Relaxed crystal structures

Na3NiFe2O6 (C2/m), relaxed in r2SCAN+U:
{"group": "C2/m", "cell": {"a": 5.279, "b": 8.868, "c": 5.635, "beta": 109.25}, "sites": [["Na", "2a", 0, 0, 0], ["Na", "4g", 0, 0.3349, 0], ["Fe", "4h", 0, 0.1632, 0.5], ["Ni", "2d", 0, 0.5, 0.5], ["O", "4i", 0.2256, 0, 0.7121], ["O", "8j", 0.2242, 0.339, 0.6954]]}

Na3MnFe2O6 (P-1), relaxed in r2SCAN+U:
{"group": "P-1", "cell": {"a": 3.066, "b": 5.582, "c": 7.905, "alpha": 72.89, "beta": 80.81, "gamma": 89.49}, "sites": [["Na", "1a", 0, 0, 0], ["Na", "2i", 0.3126, 0.9963, 0.3325], ["Mn", "1e", 0.5, 0.5, 0], ["Fe", "2i", 0.1824, 0.509, 0.6658], ["O", "2i", 0.1334, 0.7094, 0.8402], ["O", "2i", 0.2535, 0.2957, 0.4918], ["O", "2i", 0.4002, 0.6942, 0.1732]]}

Na3Fe2PdO6 (C2/m), relaxed in r2SCAN+U:
{"group": "C2/m", "cell": {"a": 5.406, "b": 9.06, "c": 5.678, "beta": 110.18}, "sites": [["Na", "2a", 0, 0, 0], ["Na", "4g", 0, 0.3358, 0], ["Fe", "4h", 0, 0.1632, 0.5], ["Pd", "2d", 0, 0.5, 0.5], ["O", "4i", 0.2121, 0, 0.7193], ["O", "8j", 0.2354, 0.3307, 0.6986]]}

Na3Fe2PdO6 (C2/m), relaxed in r2SCAN+U:
{"group": "C2/m", "cell": {"a": 16.269, "b": 3.023, "c": 5.666, "beta": 110.06}, "sites": [["Pd", "2a", 0, 0, 0], ["Fe", "4i", 0.3323, 0, 0.0173], ["Na", "2d", 0, 0.5, 0.5], ["Na", "4i", 0.831, 0, 0.5081], ["O", "4i", 0.0957, 0, 0.7737], ["O", "4i", 0.4189, 0, 0.8099], ["O", "4i", 0.7571, 0, 0.7987]]}

Na3CuFe2O6 (C2/m), relaxed in r2SCAN+U:
{"group": "C2/m", "cell": {"a": 15.621, "b": 3.011, "c": 5.597, "beta": 108.18}, "sites": [["Cu", "2a", 0, 0, 0], ["Fe", "4i", 0.3347, 0, 0.0002], ["Na", "2d", 0, 0.5, 0.5], ["Na", "4i", 0.8341, 0, 0.5016], ["O", "4i", 0.0879, 0, 0.7967], ["O", "4i", 0.4233, 0, 0.7998], ["O", "4i", 0.755, 0, 0.7963]]}

Na3CuFe2O6 (P-3m1), relaxed in r2SCAN+U:
{"group": "P-3m1", "cell": {"a": 3.013, "c": 15.912}, "sites": [["Cu", "1a", 0, 0, 0], ["Fe", "2d", "1/3", "2/3", 0.6685], ["Na", "1b", 0, 0, 0.5], ["Na", "2d", "1/3", "2/3", 0.163], ["O", "2d", "1/3", "2/3", 0.935], ["O", "2c", 0, 0, 0.2629], ["O", "2d", "1/3", "2/3", 0.4002]]}

Na3AgFe2O6 (P-3m1), relaxed in r2SCAN+U:
{"group": "P-3m1", "cell": {"a": 3.08, "c": 16.162}, "sites": [["Ag", "1a", 0, 0, 0], ["Fe", "2d", "1/3", "2/3", 0.664], ["Na", "1b", 0, 0, 0.5], ["Na", "2d", "1/3", "2/3", 0.1719], ["O", "2d", "1/3", "2/3", 0.9216], ["O", "2c", 0, 0, 0.2698], ["O", "2d", "1/3", "2/3", 0.4022]]}

Cu3Fe2CrO6 (C2/m), relaxed in r2SCAN+U:
{"group": "C2/m", "cell": {"a": 5.234, "b": 9.068, "c": 5.963, "beta": 107.03}, "sites": [["Cu", "2a", 0, 0, 0], ["Cu", "4g", 0, 0.339, 0], ["Fe", "4h", 0, 0.1667, 0.5], ["Cr", "2d", 0, 0.5, 0.5], ["O", "4i", 0.8883, 0, 0.6793], ["O", "8j", 0.8955, 0.336, 0.6792]]}

Na3CuFe2O6 (C2/m), relaxed in r2SCAN+U:
{"group": "C2/m", "cell": {"a": 16.684, "b": 2.906, "c": 5.736, "beta": 112.42}, "sites": [["Cu", "2a", 0, 0, 0], ["Fe", "4i", 0.3341, 0, 0.0263], ["Na", "2d", 0, 0.5, 0.5], ["Na", "4i", 0.8321, 0, 0.5195], ["O", "4i", 0.1008, 0, 0.758], ["O", "4i", 0.4242, 0, 0.8362], ["O", "4i", 0.7609, 0, 0.802]]}

Na3CuFe2O6 (R-3m), relaxed in r2SCAN+U:
{"group": "R-3m", "cell": {"a": 2.999, "c": 48.673}, "sites": [["Cu", "3a", 0, 0, 0], ["Fe", "6c", 0, 0, 0.2219], ["Na", "3b", 0, 0, 0.5], ["Na", "6c", 0, 0, 0.0558], ["O", "6c", 0, 0, 0.355], ["O", "6c", 0, 0, 0.4222], ["O", "6c", 0, 0, 0.134]]}
